Relaxed surfaces of ZrHf2N (R-3m)

Miller indices refer to the conventional cell with roughly a = 3.2 Å, c = 23.3 Å. A slab's termination, or an adsorbate's site, needn't be the most stable one. Unless it was free, the lattice is the bulk crystal's, which may come from another functional.

A (10-14) slab (12 Hf, 6 N and 6 Zr atoms), relaxed in r2SCAN:
24
Lattice="3.2009 0 0 0 8.7061 0 0 0 28.1203" pbc="T T F"
Hf 0 7.953 7.658
N 1.6 0.735 7.77
Zr 1.6 5.092 7.851
Hf 0 2.249 8.147
Hf 1.6 0.366 10.088
Zr 0 6.278 10.23
N 0 1.967 10.318
Hf 1.6 3.553 10.561
Hf 0 1.623 12.53
N 1.6 3.171 12.817
Zr 1.6 7.512 12.803
Hf 0 4.738 13.076
Hf 1.6 2.791 15.044
Zr 0 0.017 15.317
N 0 4.358 15.304
Hf 1.6 5.906 15.59
Hf 0 3.977 17.559
N 1.6 5.562 17.803
Zr 1.6 1.251 17.89
Hf 0 7.163 18.032
Hf 1.6 5.28 19.974
Zr 0 2.437 20.269
N 0 6.794 20.35
Hf 1.6 8.282 20.462

A (01-12) slab (12 Hf, 6 N and 6 Zr atoms), relaxed in r2SCAN:
24
Lattice="3.2009 0 0 0 8.0964 0 0 0 30.8861" pbc="T T F"
Hf 0 1.573 7.7
N 1.6 2.658 8.623
Zr 0 6.89 8.802
Hf 0 3.745 9.82
Hf 1.6 1.015 10.253
Zr 1.6 6.167 11.335
N 0 2.132 11.402
Hf 1.6 3.178 12.553
Hf 0 0.428 12.913
N 1.6 1.507 14.094
Zr 0 5.554 14.084
Hf 0 2.566 15.272
Hf 1.6 7.932 15.614
N 0 0.895 16.793
Zr 1.6 4.944 16.803
Hf 1.6 1.974 17.973
Hf 0 7.32 18.333
N 1.6 0.27 19.484
Zr 0 4.331 19.551
Hf 0 1.387 20.633
Hf 1.6 6.753 21.066
Zr 1.6 3.608 22.084
N 0 7.84 22.263
Hf 1.6 0.829 23.186

A (1 0 -1 13) slab (28 Hf, 14 N and 14 Zr atoms), relaxed in r2SCAN:
56
Lattice="3.2009 0 0 0 28.7352 0 0 0 25.6459" pbc="T T F"
Hf 1.6 9.915 7.714
Zr 0 28.332 7.683
N 0 8.395 8.096
Hf 0 24.14 8.076
N 1.6 22.626 8.452
Hf 1.6 7.054 8.735
Zr 1.6 1.969 8.949
Hf 0 12.289 9.09
Hf 0 21.247 9.055
Zr 0 16.867 9.161
Hf 1.6 26.417 9.404
N 1.6 10.783 9.644
N 0 24.917 10.048
Hf 0 9.29 10.265
Zr 0 4.603 10.413
Hf 1.6 14.603 10.675
Zr 1.6 18.984 10.714
Hf 1.6 23.445 10.654
Hf 0 0.006 10.788
N 0 13.09 11.19
N 1.6 27.301 11.475
Hf 1.6 11.615 11.684
Zr 1.6 6.925 11.795
Hf 1.6 2.407 12.098
Hf 0 25.824 12.085
Zr 0 21.221 12.247
Hf 0 16.801 12.312
N 0 0.928 12.823
N 1.6 15.295 12.823
Hf 0 13.79 13.334
Zr 0 9.37 13.399
Hf 1.6 28.184 13.548
Hf 0 4.767 13.561
Zr 1.6 23.666 13.851
Hf 1.6 18.976 13.962
N 1.6 3.29 14.171
N 0 17.5 14.456
Hf 0 1.849 14.858
Zr 1.6 11.607 14.932
Hf 1.6 7.146 14.992
Hf 1.6 15.988 14.971
Zr 0 25.988 15.233
Hf 0 21.301 15.381
N 0 5.674 15.598
N 1.6 19.807 16.002
Hf 1.6 4.174 16.242
Zr 0 13.723 16.485
Hf 0 9.343 16.59
Hf 0 18.302 16.555
Zr 1.6 28.621 16.697
Hf 1.6 23.537 16.91
N 1.6 7.964 17.194
N 0 22.196 17.55
Hf 0 6.45 17.57
Hf 1.6 20.676 17.932
Zr 0 2.258 17.963

A (0001) slab (4 Hf, 2 N and 2 Zr atoms), relaxed in r2SCAN with the first 3 atoms held:
8
Lattice="3.2009 0 0 -1.6004 2.772 0 0 0 28.122" pbc="T T F"
Zr 0 0 12.739
Hf 0 1.848 15.383
N 1.6 0.924 16.681
Hf 0 0 7.523
N 0 1.848 8.777
Hf 1.6 0.924 10.048
Hf 0 0 18.004
Zr 0 1.848 20.545

A (1 0 -1 10) slab (14 Hf, 7 N and 7 Zr atoms), relaxed in r2SCAN:
28
Lattice="3.2009 0 0 0 12.1456 0 0 0 26.5702" pbc="T T F"
Hf 0 3.428 7.716
N 1.6 1.874 7.894
Zr 0 7.822 7.972
Hf 0 0.44 8.345
Hf 1.6 5.546 9.337
Zr 1.6 9.957 9.676
N 0 3.961 9.769
Hf 1.6 2.41 10.177
Hf 0 7.639 11.079
Zr 0 12.085 11.411
N 1.6 6.092 11.511
Hf 0 4.55 11.903
Hf 1.6 9.709 12.879
Zr 1.6 2.109 13.285
N 0 8.182 13.285
Hf 1.6 6.654 13.692
Hf 0 11.813 14.667
N 1.6 10.271 15.059
Zr 0 4.278 15.159
Hf 0 8.725 15.491
Hf 1.6 1.807 16.394
N 0 0.257 16.801
Zr 1.6 6.407 16.894
Hf 1.6 10.817 17.233
Hf 0 3.778 18.226
Zr 0 8.542 18.598
N 1.6 2.344 18.676
Hf 0 0.79 18.855

A (01-15) slab (14 Hf, 7 N and 7 Zr atoms), relaxed in r2SCAN with the first 12 atoms held:
28
Lattice="3.2009 0 0 1.6004 9.1368 0 0 0 30.8028" pbc="T T F"
Hf 1.6 3.941 12.283
Zr 1.6 0.727 12.541
Hf 3.201 6.648 12.799
N 3.201 4.594 13.737
Hf 3.201 2.54 14.675
Zr 1.6 8.462 14.932
Hf 1.6 5.247 15.19
N 1.6 3.192 16.128
Hf 1.6 1.138 17.066
Zr 3.201 7.06 17.324
Hf 3.201 3.845 17.582
N 3.201 1.791 18.52
Hf 1.6 6.804 7.609
Zr 1.6 3.681 7.839
Hf 1.6 0.296 8.084
N 3.201 7.379 9.018
Hf 3.201 5.341 9.891
Zr 3.201 2.17 10.035
Hf 1.6 8.056 10.409
N 1.6 6.001 11.379
Hf 1.6 8.868 19.444
Zr 1.6 5.649 19.799
Hf 1.6 2.479 19.96
N 1.6 0.409 20.942
Zr 3.201 4.173 21.997
Hf 3.201 7.55 22.054
Hf 3.201 1.069 22.295
N 1.6 8.345 23.057

A (02-27) slab (32 Hf, 16 N and 16 Zr atoms), relaxed in r2SCAN:
64
Lattice="3.2009 0 0 0 34.0811 0 0 0 25.3889" pbc="T T F"
Hf 0 16.763 7.652
N 0 26.754 7.712
Hf 1.6 33.95 7.681
Zr 0 13.839 8.347
Zr 1.6 31.032 8.277
Hf 1.6 27.684 8.592
N 1.6 17.699 8.74
Hf 0 25.016 8.723
N 0 0.779 8.784
Hf 1.6 7.99 9.027
Hf 0 10.636 9.095
Zr 0 21.947 9.514
Zr 1.6 5.002 9.68
N 1.6 25.873 9.971
Hf 1.6 1.659 10.124
Hf 1.6 15.832 10.109
Hf 0 18.617 10.052
Hf 0 32.965 10.115
N 0 8.786 10.34
Zr 0 29.856 10.623
Zr 1.6 12.785 10.776
Hf 1.6 23.96 11.227
N 0 16.799 11.398
Hf 0 26.771 11.362
N 1.6 33.885 11.42
Hf 0 6.913 11.504
Hf 1.6 9.675 11.618
Zr 1.6 20.81 11.904
Zr 0 3.772 12.038
N 0 24.852 12.53
Hf 0 0.663 12.727
Hf 0 14.917 12.709
Hf 1.6 17.689 12.68
Hf 1.6 31.943 12.662
N 1.6 7.754 12.859
Zr 1.6 28.834 13.351
Zr 0 11.796 13.485
Hf 0 22.93 13.771
Hf 1.6 25.693 13.885
Hf 1.6 5.835 14.026
N 1.6 15.807 13.991
N 0 32.802 13.969
Hf 0 8.646 14.162
Zr 0 19.821 14.613
Zr 1.6 2.749 14.765
N 1.6 23.819 15.049
Hf 1.6 13.989 15.337
Hf 0 16.773 15.28
Hf 0 30.947 15.265
Hf 1.6 33.722 15.274
N 0 6.732 15.418
Zr 0 27.603 15.709
Zr 1.6 10.659 15.875
Hf 1.6 21.97 16.294
Hf 0 24.616 16.362
N 0 14.907 16.648
N 1.6 31.827 16.605
Hf 1.6 7.59 16.666
Hf 0 4.922 16.797
Zr 1.6 18.766 17.041
Zr 0 1.573 17.112
N 1.6 5.851 17.677
Hf 1.6 15.843 17.737
Hf 0 32.737 17.708

A (1 0 -1 13) slab (14 Hf, 7 N and 7 Zr atoms), relaxed in r2SCAN with the first 10 atoms held:
28
Lattice="3.2009 0 0 -1.6004 14.3676 0 0 0 25.4638" pbc="T T F"
Hf 0 0.095 10.724
N 0 12.978 11.302
Hf 1.6 11.493 11.88
Zr 1.6 6.953 12.063
Hf 1.6 2.412 12.245
N 0 0.928 12.823
Hf 0 13.811 13.401
Zr 0 9.27 13.583
Hf 0 4.73 13.766
N 1.6 3.245 14.344
Zr 1.6 14.252 7.643
Hf 1.6 9.84 7.877
N 0 8.32 8.253
Hf 1.6 6.951 8.887
Zr 1.6 2.246 9.013
Hf 0 12.17 9.218
N 1.6 10.645 9.828
Hf 0 9.157 10.441
Zr 0 4.637 10.583
Hf 0 1.731 14.923
Zr 1.6 11.664 15.07
Hf 1.6 7.04 15.206
N 0 5.56 15.833
Hf 1.6 4.077 16.405
Zr 0 13.925 16.51
Hf 0 9.298 16.72
N 1.6 7.953 17.366
Hf 0 6.452 17.77

A (1 0 -1 16) slab (16 Hf, 8 N and 8 Zr atoms), relaxed in r2SCAN with the first 12 atoms held:
32
Lattice="3.2009 0 0 0 16.7544 0 0 0 26.1442" pbc="T T F"
Zr 1.6 7.338 11.413
N 1.6 15.715 11.413
Hf 1.6 2.833 12.006
Hf 0 14.289 12.123
N 0 1.407 12.717
Zr 0 9.784 12.717
Hf 0 5.279 13.31
Hf 1.6 16.735 13.427
N 1.6 3.853 14.021
Zr 1.6 12.23 14.021
Hf 1.6 7.725 14.614
Hf 0 2.427 14.732
Zr 0 16.643 7.647
Hf 0 12.283 8.288
N 1.6 10.803 8.795
Zr 1.6 2.337 8.852
Hf 1.6 14.726 9.415
Hf 0 9.486 9.538
Zr 0 4.927 10.116
N 0 13.255 10.157
Hf 0 0.402 10.688
Hf 1.6 11.821 10.902
N 0 6.287 15.309
Zr 0 14.742 15.274
Hf 0 10.189 15.835
Hf 1.6 4.89 16.015
Zr 1.6 0.369 16.51
N 1.6 8.771 16.586
Hf 1.6 12.583 17.138
Hf 0 7.373 17.288
N 0 11.301 17.905
Hf 1.6 9.842 18.436

A (10-17) slab (14 Hf, 7 N and 7 Zr atoms), relaxed in r2SCAN with the first 12 atoms held:
28
Lattice="3.2009 0 0 -1.6004 10.1967 0 0 0 29.0383" pbc="T T F"
Zr 0 3.517 11.786
Hf 1.6 0.887 12.748
N 1.6 9.494 12.857
Hf 0 7.905 12.966
Zr 1.6 5.275 13.929
Hf 0 2.646 14.891
N 1.6 1.056 15
Hf 1.6 9.663 15.109
Zr 0 7.034 16.072
Hf 1.6 4.404 17.034
N 0 2.814 17.143
Hf 1.6 1.225 17.252
Zr 0 0.063 7.705
N 1.6 5.928 8.544
Hf 0 7.513 8.535
Hf 0 4.431 8.759
Zr 1.6 1.729 9.707
Hf 1.6 9.329 10.599
N 0 7.725 10.707
Hf 1.6 6.113 10.871
Zr 1.6 8.932 18.362
Hf 0 6.203 19.089
N 1.6 4.606 19.216
Hf 0 2.979 19.365
Zr 1.6 0.482 20.429
Hf 1.6 7.79 21.217
Hf 1.6 4.734 21.337
N 0 6.31 21.431

A (21-34) slab (20 Hf, 10 N and 10 Zr atoms), relaxed in r2SCAN:
40
Lattice="8.0964 0 0 1.2655 8.3737 0 0 0 24.5197" pbc="T T F"
Hf 3.012 5.55 7.683
Zr 8.648 7.829 7.715
Hf 4.946 1.868 7.768
N 4.129 3.793 7.752
Hf 2.306 0.13 8.609
Zr 7.926 2.36 8.617
N 4.565 6.566 8.698
Hf 5.721 4.68 8.877
N 3.991 1.245 9.631
Hf 2.947 3.231 9.612
Zr 8.737 5.497 9.704
Hf 6.32 7.62 9.739
Zr 8.093 0.031 10.664
N 4.677 4.202 10.731
Hf 3.591 6.191 10.694
Hf 5.706 2.187 10.799
Hf 3.011 0.768 11.63
Zr 0.579 2.986 11.606
N 5.305 7.151 11.751
Hf 6.377 5.184 11.864
Hf 3.618 3.706 12.656
N 4.69 1.739 12.769
Zr 1.319 5.903 12.914
Hf 6.983 8.122 12.89
Hf 4.289 6.703 13.721
Hf 6.404 2.699 13.825
N 5.318 4.688 13.789
Zr 0.636 0.485 13.856
Hf 3.674 1.27 14.781
Zr 1.258 3.392 14.816
Hf 7.048 5.659 14.907
N 6.004 7.645 14.889
Hf 4.274 4.209 15.643
N 5.43 2.324 15.821
Hf 6.423 0.386 15.91
Zr 2.069 6.53 15.902
Zr 1.346 1.061 16.804
Hf 6.982 3.339 16.837
N 5.866 5.097 16.767
Hf 5.048 7.022 16.751

A (2 0 -2 11) slab (36 Hf, 18 N and 18 Zr atoms), relaxed in r2SCAN:
72
Lattice="3.2009 0 0 0 37.5155 0 0 0 25.4841" pbc="T T F"
N 1.6 14.253 7.744
Hf 0 12.749 7.853
Hf 0 15.814 7.959
Zr 0 0.255 8.077
N 0 33.387 8.436
Hf 1.6 31.916 8.487
Zr 1.6 9.913 8.598
Hf 1.6 34.983 8.636
Zr 0 28.943 8.799
Hf 1.6 23.078 9.226
N 0 24.553 9.181
N 1.6 5.608 9.309
Hf 0 4.108 9.387
Hf 0 7.166 9.419
Zr 0 20.077 9.425
Hf 1.6 26.113 9.394
Hf 1.6 14.163 10.075
N 0 15.775 10.063
Hf 1.6 17.409 10.098
Zr 1.6 1.524 10.252
Zr 0 11.475 10.709
Hf 0 33.255 10.792
N 1.6 34.853 10.835
Hf 0 36.433 10.901
Zr 1.6 30.332 11.028
Hf 0 24.458 11.544
Hf 1.6 5.651 11.648
N 0 7.259 11.603
Hf 1.6 8.855 11.601
N 1.6 26.059 11.588
Hf 0 27.653 11.634
Zr 1.6 21.496 11.717
Hf 0 15.751 12.261
N 1.6 17.32 12.344
Zr 0 3.077 12.443
Hf 0 18.893 12.374
Zr 1.6 13.061 13.042
Hf 1.6 34.761 13.11
N 0 36.333 13.14
Hf 1.6 0.387 13.223
Hf 0 10.487 13.836
Hf 1.6 26 13.85
Zr 0 32.158 13.767
Hf 0 7.284 13.883
N 1.6 8.879 13.881
N 0 27.594 13.896
Hf 1.6 29.196 13.94
Zr 0 23.322 14.456
Hf 1.6 17.221 14.583
N 0 18.801 14.649
Hf 1.6 20.399 14.692
Zr 1.6 4.663 14.775
Zr 0 14.614 15.233
N 1.6 0.363 15.421
Hf 0 1.975 15.409
Hf 0 36.245 15.386
Hf 1.6 8.972 16.065
Hf 1.6 12.031 16.097
Hf 0 27.541 16.09
Zr 1.6 33.577 16.059
N 0 10.53 16.175
N 1.6 29.101 16.303
Hf 0 30.576 16.258
Zr 1.6 24.711 16.685
Hf 0 18.67 16.848
Zr 0 6.225 16.887
N 1.6 20.267 17.048
Hf 0 21.738 16.997
Zr 1.6 15.883 17.407
Hf 1.6 0.324 17.525
Hf 1.6 3.389 17.631
N 0 1.885 17.74

A (2 0 -2 11) slab (56 Hf, 28 N and 28 Zr atoms), relaxed in r2SCAN:
112
Lattice="3.2009 0 0 0 37.5155 0 0 0 31.3087" pbc="T T F"
Zr 0 0.211 7.875
Hf 0 13.034 8.099
N 1.6 14.531 8.071
Hf 1.6 31.85 8.246
N 0 33.334 8.192
Hf 0 16.081 8.373
Hf 1.6 34.934 8.402
Zr 1.6 10.043 8.601
Zr 0 28.904 8.761
N 1.6 5.593 9.087
Hf 0 4.073 9.169
Hf 0 7.136 9.228
N 0 24.505 9.228
Hf 1.6 23.012 9.3
Hf 1.6 26.058 9.4
Zr 0 20.107 9.737
Zr 1.6 1.474 10.055
Hf 1.6 14.335 10.409
N 0 15.923 10.498
Hf 1.6 17.548 10.548
Hf 0 33.194 10.531
N 1.6 34.802 10.594
Hf 0 36.384 10.695
Zr 0 11.531 10.774
Zr 1.6 30.38 10.937
Hf 1.6 5.585 11.42
N 0 7.202 11.407
Hf 1.6 8.816 11.432
Hf 0 24.44 11.573
N 1.6 26.061 11.584
Hf 0 27.677 11.614
Zr 1.6 21.635 12.01
Zr 0 3.01 12.248
Hf 0 15.871 12.696
N 1.6 17.456 12.792
Hf 0 19.055 12.814
Hf 1.6 34.693 12.858
Hf 1.6 0.34 13.032
N 0 36.276 12.952
Zr 1.6 13.077 13.216
Zr 0 31.91 13.379
Hf 0 7.17 13.652
N 1.6 8.744 13.724
Hf 0 10.319 13.778
Hf 1.6 26.013 13.828
N 0 27.579 13.909
Hf 1.6 29.165 13.96
Zr 1.6 4.509 14.518
Zr 0 23.25 14.473
Hf 1.6 17.374 15.019
N 0 18.956 15.086
Hf 1.6 20.552 15.136
Hf 0 36.187 15.194
N 1.6 0.26 15.284
Hf 0 1.865 15.33
Zr 0 14.608 15.581
Zr 1.6 33.422 15.728
Hf 1.6 8.649 15.979
N 0 10.255 16.024
Hf 1.6 11.843 16.115
Hf 0 27.478 16.172
N 1.6 29.074 16.223
Hf 0 30.656 16.29
Zr 0 6.005 16.79
Zr 1.6 24.78 16.836
Hf 0 18.865 17.348
N 1.6 20.451 17.399
Hf 1.6 0.195 17.53
Hf 0 22.017 17.481
N 0 1.77 17.585
Hf 1.6 3.345 17.656
Zr 1.6 16.12 17.93
Zr 0 34.953 18.093
Hf 0 10.175 18.276
N 1.6 11.754 18.357
Hf 0 13.337 18.451
Hf 1.6 28.975 18.495
N 0 30.574 18.516
Hf 1.6 32.159 18.613
Zr 1.6 7.504 19.06
Zr 0 26.395 19.298
Hf 1.6 20.353 19.694
N 0 21.969 19.725
Hf 1.6 23.59 19.736
Hf 0 1.699 19.877
N 1.6 3.312 19.901
Hf 0 4.93 19.889
Zr 0 17.65 20.371
Zr 1.6 36.499 20.535
Hf 1.6 11.646 20.614
N 0 13.228 20.714
Hf 1.6 14.836 20.777
Hf 0 30.482 20.76
N 1.6 32.107 20.81
Hf 0 33.695 20.9
Zr 0 9.041 21.254
Zr 1.6 27.923 21.572
Hf 0 21.972 21.908
Hf 0 25.018 22.009
Hf 1.6 3.379 22.08
Hf 1.6 6.442 22.14
N 1.6 23.526 22.081
N 0 4.922 22.222
Zr 1.6 19.126 22.547
Zr 0 0.471 22.708
Hf 0 13.096 22.907
Hf 1.6 31.949 22.936
N 1.6 14.696 23.117
Hf 0 16.18 23.063
N 0 33.499 23.238
Hf 1.6 34.996 23.209
Zr 1.6 10.303 23.434
